Relaxed surfaces of Ac2O3 (Ia-3)

Miller indices refer to the conventional cell with roughly a = 11.8 Å. A slab's termination, or an adsorbate's site, needn't be the most stable one. Unless it was free, the lattice is the bulk crystal's, which may come from another functional.

A (111) slab (64 Ac and 96 O atoms), relaxed in r2SCAN:
160
Lattice="16.6605 0 0 8.3302 14.4284 0 0 0 28.2381" pbc="T T F"
O 16.655 2.333 8.035
O 10.354 13.267 8.035
O 22.973 13.257 8.035
O 4.24 2.218 8.344
O 12.619 2.563 8.344
O 8.131 9.647 8.344
O 8.141 2.458 8.561
O 10.461 5.822 8.561
O 14.4 5.818 8.58
O 6.388 6.149 8.561
O 21.083 9.562 8.58
O 14.499 13.477 8.58
Ac 0 0 8.78
Ac 12.809 0.157 8.856
Ac 2.062 3.257 8.856
Ac 10.423 3.363 8.855
Ac 6.031 3.72 8.855
Ac 8.537 7.346 8.855
Ac 10.12 11.014 8.856
Ac 8.276 0.058 9.084
Ac 14.786 3.458 9.101
Ac 12.472 7.138 9.084
Ac 4.242 7.232 9.084
Ac 22.934 11.077 9.101
Ac 12.262 14.323 9.101
Ac 16.356 7.032 9.303
Ac 19.053 10.649 9.303
Ac 14.573 11.176 9.303
O 18.558 8.214 9.595
O 14.495 8.678 9.595
O 16.928 11.965 9.595
O 10.534 0.896 9.808
O 3.839 4.857 9.808
O 10.617 8.675 9.808
O 17.017 4.771 9.947
O 12.284 11.734 9.947
O 20.681 12.352 9.947
O 14.611 1.023 10.147
O 1.911 1.264 10.147
O 8.469 12.142 10.147
O 6.371 3.602 11.275
O 10.356 3.717 11.275
O 8.264 7.11 11.275
O 8.032 0.057 11.494
O 12.595 6.928 11.494
O 4.363 7.444 11.494
O 14.449 3.858 11.663
O 16.401 7.256 11.721
O 18.836 10.576 11.721
O 22.755 10.584 11.663
O 14.744 11.025 11.721
O 12.777 14.415 11.663
Ac 10.199 1.33 12.222
Ac 4.382 4.931 12.222
Ac 18.724 8.111 12.24
Ac 10.41 8.168 12.222
Ac 14.323 8.586 12.24
Ac 16.935 12.16 12.24
Ac 8.33 4.809 12.368
Ac 16.647 4.759 12.418
Ac 20.876 12.037 12.418
Ac 12.459 12.061 12.418
Ac 2.296 1.058 12.576
Ac 6.212 1.462 12.579
Ac 14.597 1.459 12.576
Ac 12.288 4.648 12.579
Ac 6.491 8.318 12.579
Ac 8.098 11.911 12.576
O 16.874 2.368 13.058
O 10.274 13.059 13.058
O 22.833 13.43 13.058
O 18.882 5.773 13.207
O 12.219 9.619 13.207
O 18.881 13.466 13.207
O 12.282 2.186 13.287
O 4.082 2.699 13.287
O 8.626 9.544 13.287
O 8.409 2.556 13.536
O 6.34 5.868 13.536
O 10.243 6.004 13.536
O 14.748 8.424 14.702
O 18.651 8.56 14.702
O 16.582 11.872 14.702
O 6.11 0.963 15.032
O 12.772 4.81 15.032
O 16.364 4.885 14.951
O 6.109 8.656 15.032
O 20.909 11.73 14.951
O 12.708 12.242 14.951
O 2.157 0.999 15.18
O 14.717 1.369 15.18
O 8.116 12.061 15.18
Ac 16.893 2.517 15.662
Ac 18.5 6.111 15.659
Ac 12.702 9.78 15.659
Ac 10.394 12.969 15.662
Ac 18.779 12.966 15.659
Ac 22.695 13.371 15.662
Ac 4.115 2.391 15.821
Ac 12.532 2.368 15.821
Ac 8.344 9.669 15.821
Ac 16.66 9.619 15.87
Ac 8.056 2.269 15.998
Ac 10.668 5.842 15.998
Ac 6.267 6.318 15.998
Ac 14.581 6.261 16.016
Ac 20.608 9.497 16.016
Ac 14.792 13.099 16.016
O 10.247 3.404 16.517
O 6.154 3.853 16.517
O 8.59 7.172 16.517
O 12.214 0.014 16.575
O 2.235 3.844 16.575
O 10.542 10.57 16.575
O 20.628 6.985 16.744
O 12.395 7.5 16.744
O 16.958 14.372 16.744
O 16.727 7.318 16.963
O 14.635 10.712 16.963
O 18.62 10.827 16.963
O 16.522 2.287 18.091
O 23.08 13.165 18.091
O 10.38 13.405 18.091
O 4.31 2.077 18.291
O 12.707 2.694 18.291
O 7.974 9.657 18.291
O 14.374 5.754 18.43
O 21.151 9.571 18.43
O 14.456 13.532 18.43
O 8.062 2.464 18.643
O 10.496 5.75 18.643
O 6.433 6.214 18.643
Ac 10.418 3.252 18.936
Ac 5.938 3.78 18.936
Ac 8.635 7.396 18.936
Ac 12.729 0.106 19.137
Ac 2.057 3.352 19.137
Ac 10.204 10.971 19.137
Ac 20.748 7.196 19.154
Ac 12.518 7.29 19.154
Ac 16.715 14.37 19.154
Ac 14.871 3.414 19.382
Ac 16.454 7.083 19.383
Ac 18.96 10.708 19.383
Ac 14.567 11.066 19.383
Ac 22.929 11.172 19.382
Ac 12.182 14.271 19.382
Ac 0 0 19.458
O 10.492 0.951 19.658
O 3.908 4.866 19.658
O 18.602 8.28 19.677
O 10.591 8.611 19.658
O 14.53 8.607 19.677
O 16.849 11.97 19.677
O 16.859 4.781 19.894
O 12.371 11.865 19.894
O 20.751 12.21 19.894
O 2.018 1.171 20.203
O 14.637 1.162 20.203
O 8.336 12.095 20.203

A (110) slab (32 Ac and 48 O atoms), relaxed in r2SCAN with the first 38 atoms held:
80
Lattice="10.2024 0 0 -3.4008 9.6189 0 0 0 30.9106" pbc="T T F"
O 2.332 7.173 12.148
Ac 4.91 7.35 12.128
O -0.583 2.536 12.28
Ac 5.101 0 12.363
Ac -1.7 4.809 12.363
O 7.384 7.083 12.446
Ac 1.892 2.269 12.598
O 4.47 2.446 12.578
O 7.617 0.076 12.661
Ac -1.509 8.281 14.211
O 7.384 3.601 14.29
O 4.47 6.177 14.303
Ac 8.694 1.473 14.446
O -0.583 5.874 14.374
Ac 1.892 6.283 14.446
O 2.332 3.814 14.518
O 0.933 0.948 14.601
O 0.933 8.678 14.588
Ac 4.91 3.743 14.68
O 4.334 9.612 16.23
Ac 8.31 4.945 16.294
O -2.585 7.434 16.313
O 4.216 2.109 16.445
Ac 1.7 2.405 16.528
Ac 5.101 7.214 16.528
O -0.816 2.701 16.611
O 2.585 6.994 16.743
O 5.868 4.817 16.826
Ac 1.892 9.483 16.763
Ac 8.694 1.067 18.376
O 1.069 0.996 18.539
O 2.467 3.862 18.456
O -0.933 5.75 18.468
Ac 4.91 3.336 18.611
Ac -1.892 8.146 18.611
O 0.583 8.554 18.683
O 6.219 1.209 18.766
O 5.732 8.251 18.754
O 0.925 4.73 8.038
Ac 4.91 0.286 8.078
O 4.264 2.605 8.084
Ac 1.75 2.493 8.29
O 7.382 6.661 8.32
Ac 5.119 7.266 8.305
Ac -1.43 4.653 8.47
O 2.739 7.825 8.458
O -0.658 2.252 8.606
O 2.71 0.083 8.704
Ac 1.881 5.975 9.907
O 5.832 0.993 10.119
O 4.487 5.889 10.096
O 5.844 8.64 10.059
Ac -1.873 8.136 10.188
Ac 4.939 3.393 10.277
O 2.36 3.481 10.403
O 7.425 3.733 10.367
O -0.595 5.989 10.362
Ac 8.34 1.362 10.492
O -0.826 9.528 12.075
Ac 1.498 6.16 18.821
O 9.178 2.375 20.487
Ac 1.559 2.527 20.477
O 6.033 4.688 20.459
Ac -1.675 4.817 20.744
O 2.743 7.323 20.696
Ac 5.048 0.04 20.779
O 4.013 2.321 20.783
Ac 5.253 7.085 21.009
O -2.34 7.286 20.953
O 0.859 4.902 21.068
O 6.423 1.215 22.349
O 1.127 1.175 22.473
Ac 5.415 3.493 22.493
O 0.425 8.22 22.508
Ac 8.728 1.51 22.697
O 4.11 5.565 22.721
Ac 1.887 6.306 22.654
O 5.848 8.711 22.664
O 7.796 3.839 22.845
Ac -1.953 8.571 22.909

A (111) slab (96 Ac and 144 O atoms), relaxed in r2SCAN with the first 80 atoms held:
240
Lattice="16.6605 0 0 8.3302 14.4284 0 0 0 35.0397" pbc="T T F"
O 14.733 8.41 14.702
O 18.671 8.554 14.702
O 16.577 11.892 14.702
O 16.362 4.885 14.935
O 20.909 11.728 14.935
O 12.71 12.244 14.935
O 6.092 0.948 15.052
O 12.793 4.802 15.052
O 6.105 8.678 15.052
O 2.155 0.996 15.188
O 14.721 1.368 15.188
O 8.115 12.064 15.188
Ac 16.895 2.54 15.628
Ac 18.508 6.147 15.628
Ac 12.73 9.754 15.628
Ac 10.413 12.955 15.628
Ac 18.743 12.955 15.628
Ac 22.674 13.362 15.628
Ac 4.165 2.405 15.819
Ac 12.495 2.405 15.819
Ac 8.33 9.619 15.819
Ac 16.66 9.619 15.819
Ac 8.096 2.269 16.011
Ac 10.647 5.876 16.011
Ac 6.248 6.283 16.011
Ac 14.578 6.283 16.011
Ac 20.591 9.483 16.011
Ac 14.813 13.091 16.011
O 10.27 3.442 16.451
O 6.176 3.814 16.451
O 8.545 7.173 16.451
O 12.197 0.007 16.587
O 2.238 3.862 16.587
O 10.556 10.56 16.587
O 20.611 6.994 16.704
O 12.412 7.51 16.704
O 16.959 14.352 16.704
O 16.744 7.345 16.937
O 14.65 10.684 16.937
O 18.588 10.828 16.937
O 16.577 2.273 18.102
O 23.063 13.22 18.102
O 10.341 13.364 18.102
O 4.248 2.109 18.336
O 12.71 2.625 18.336
O 8.032 9.695 18.336
O 14.423 5.757 18.453
O 21.124 9.612 18.453
O 14.435 13.488 18.453
O 8.115 2.446 18.589
O 10.485 5.805 18.589
O 6.39 6.177 18.589
Ac 12.73 0.135 19.029
Ac 2.083 3.336 19.029
Ac 10.413 3.336 19.029
Ac 6.013 3.743 19.029
Ac 8.565 7.35 19.029
Ac 10.178 10.957 19.029
Ac 0 0 19.22
Ac 8.33 0 19.22
Ac 4.165 7.214 19.22
Ac 12.495 7.214 19.22
Ac 14.813 3.472 19.412
Ac 16.426 7.079 19.412
Ac 18.978 10.686 19.412
Ac 14.578 11.092 19.412
Ac 22.908 11.092 19.412
Ac 12.261 14.293 19.412
O 18.6 8.251 19.851
O 14.506 8.623 19.851
O 16.875 11.983 19.851
O 10.556 0.941 19.987
O 3.867 4.817 19.987
O 10.568 8.671 19.987
O 16.959 4.734 20.105
O 12.281 11.804 20.105
O 20.742 12.32 20.105
O 14.65 1.065 20.338
O 1.927 1.209 20.338
O 8.413 12.155 20.338
O 16.65 2.327 8.039
O 10.351 13.273 8.039
O 22.98 13.256 8.039
O 4.24 2.217 8.335
O 12.621 2.563 8.335
O 8.13 9.648 8.335
O 8.144 2.461 8.553
O 10.457 5.823 8.553
O 14.399 5.815 8.569
O 6.389 6.145 8.553
O 21.085 9.562 8.569
O 14.497 13.479 8.569
Ac 0 0 8.797
Ac 12.81 0.157 8.846
Ac 2.061 3.256 8.846
Ac 10.119 11.015 8.846
Ac 10.425 3.365 8.853
Ac 6.032 3.717 8.853
Ac 8.534 7.346 8.853
Ac 8.275 0.063 9.07
Ac 14.782 3.457 9.101
Ac 12.469 7.135 9.07
Ac 4.247 7.231 9.07
Ac 22.936 11.073 9.101
Ac 12.263 14.326 9.101
Ac 16.355 7.032 9.284
Ac 19.054 10.648 9.284
Ac 14.573 11.177 9.284
O 18.558 8.215 9.58
O 14.495 8.678 9.58
O 16.928 11.964 9.58
O 10.535 0.895 9.793
O 3.838 4.857 9.793
O 10.618 8.676 9.793
O 17.014 4.775 9.933
O 12.288 11.735 9.933
O 20.679 12.348 9.933
O 14.6 1.021 10.154
O 1.915 1.274 10.154
O 8.476 12.133 10.154
O 6.369 3.594 11.273
O 10.363 3.719 11.273
O 8.258 7.115 11.273
O 8.029 0.055 11.48
O 12.598 6.926 11.48
O 4.363 7.447 11.48
O 14.446 3.858 11.661
O 16.406 7.26 11.705
O 18.831 10.578 11.705
O 22.757 10.581 11.661
O 14.745 11.019 11.705
O 12.779 14.418 11.661
Ac 10.198 1.332 12.211
Ac 4.384 4.93 12.211
Ac 18.73 8.113 12.214
Ac 10.408 8.166 12.211
Ac 14.322 8.58 12.214
Ac 16.93 12.164 12.214
Ac 8.33 4.809 12.378
Ac 16.644 4.765 12.402
Ac 20.872 12.031 12.402
Ac 12.465 12.06 12.402
Ac 2.306 1.061 12.581
Ac 6.222 1.462 12.591
Ac 14.589 1.467 12.581
Ac 12.284 4.657 12.591
Ac 6.486 8.309 12.591
Ac 8.096 11.901 12.581
O 16.877 2.371 13.058
O 10.275 13.056 13.058
O 22.829 13.43 13.058
O 18.876 5.781 13.177
O 12.229 9.619 13.177
O 18.877 13.457 13.177
O 12.278 2.188 13.297
O 4.086 2.701 13.297
O 8.627 9.539 13.297
O 8.407 2.54 13.507
O 6.327 5.877 13.507
O 10.257 6.011 13.507
O 6.404 3.608 21.532
O 10.334 3.742 21.532
O 8.253 7.079 21.532
O 8.034 0.079 21.742
O 12.575 6.918 21.742
O 4.382 7.431 21.742
O 4.432 0 21.863
O 14.445 3.838 21.863
O 6.114 10.59 21.863
O 16.444 7.248 21.982
O 18.822 10.617 21.982
O 14.715 10.992 21.982
Ac 10.175 1.309 22.449
Ac 4.377 4.962 22.449
Ac 10.439 8.157 22.449
Ac 18.732 8.152 22.459
Ac 14.354 8.558 22.459
Ac 16.895 12.147 22.459
Ac 16.677 4.854 22.637
Ac 12.525 11.987 22.637
Ac 20.779 12.016 22.637
Ac 8.33 4.809 22.662
Ac 2.338 1.039 22.826
Ac 6.253 1.453 22.829
Ac 14.591 1.506 22.826
Ac 12.276 4.689 22.829
Ac 6.462 8.287 22.829
Ac 8.061 11.884 22.826
O 16.915 2.359 23.334
O 10.246 13.028 23.334
O 22.82 13.469 23.334
O 18.875 5.761 23.379
O 12.212 9.63 23.379
O 18.894 13.466 23.379
O 12.297 2.172 23.56
O 4.062 2.693 23.56
O 8.631 9.564 23.56
O 8.402 2.504 23.767
O 6.297 5.9 23.767
O 10.291 6.025 23.767
O 14.746 8.345 24.886
O 18.721 8.598 24.886
O 16.515 11.914 24.886
O 16.307 4.844 25.107
O 20.972 11.7 25.107
O 12.702 12.313 25.107
O 6.043 0.943 25.247
O 12.823 4.762 25.247
O 6.126 8.724 25.247
O 2.165 0.941 25.46
O 14.763 1.404 25.46
O 8.063 12.083 25.46
Ac 16.966 2.587 25.756
Ac 10.418 12.87 25.756
Ac 22.597 13.4 25.756
Ac 18.539 6.162 25.938
Ac 12.727 9.721 25.938
Ac 18.716 12.974 25.938
Ac 12.414 2.388 25.969
Ac 4.192 2.484 25.969
Ac 8.386 9.556 25.969
Ac 8.127 2.273 26.187
Ac 10.628 5.902 26.187
Ac 6.235 6.254 26.187
Ac 14.599 6.363 26.194
Ac 20.511 9.462 26.194
Ac 16.66 9.619 26.242
Ac 14.871 13.032 26.194
O 12.236 0.057 26.47
O 10.271 3.474 26.486
O 2.261 3.804 26.47
O 6.203 3.796 26.486
O 8.516 7.158 26.486
O 10.494 10.568 26.47
O 20.7 7.056 26.704
O 12.421 7.402 26.704
O 16.86 14.399 26.704
O 16.671 7.292 27.001
O 14.64 10.774 27.001
O 18.671 10.791 27.001
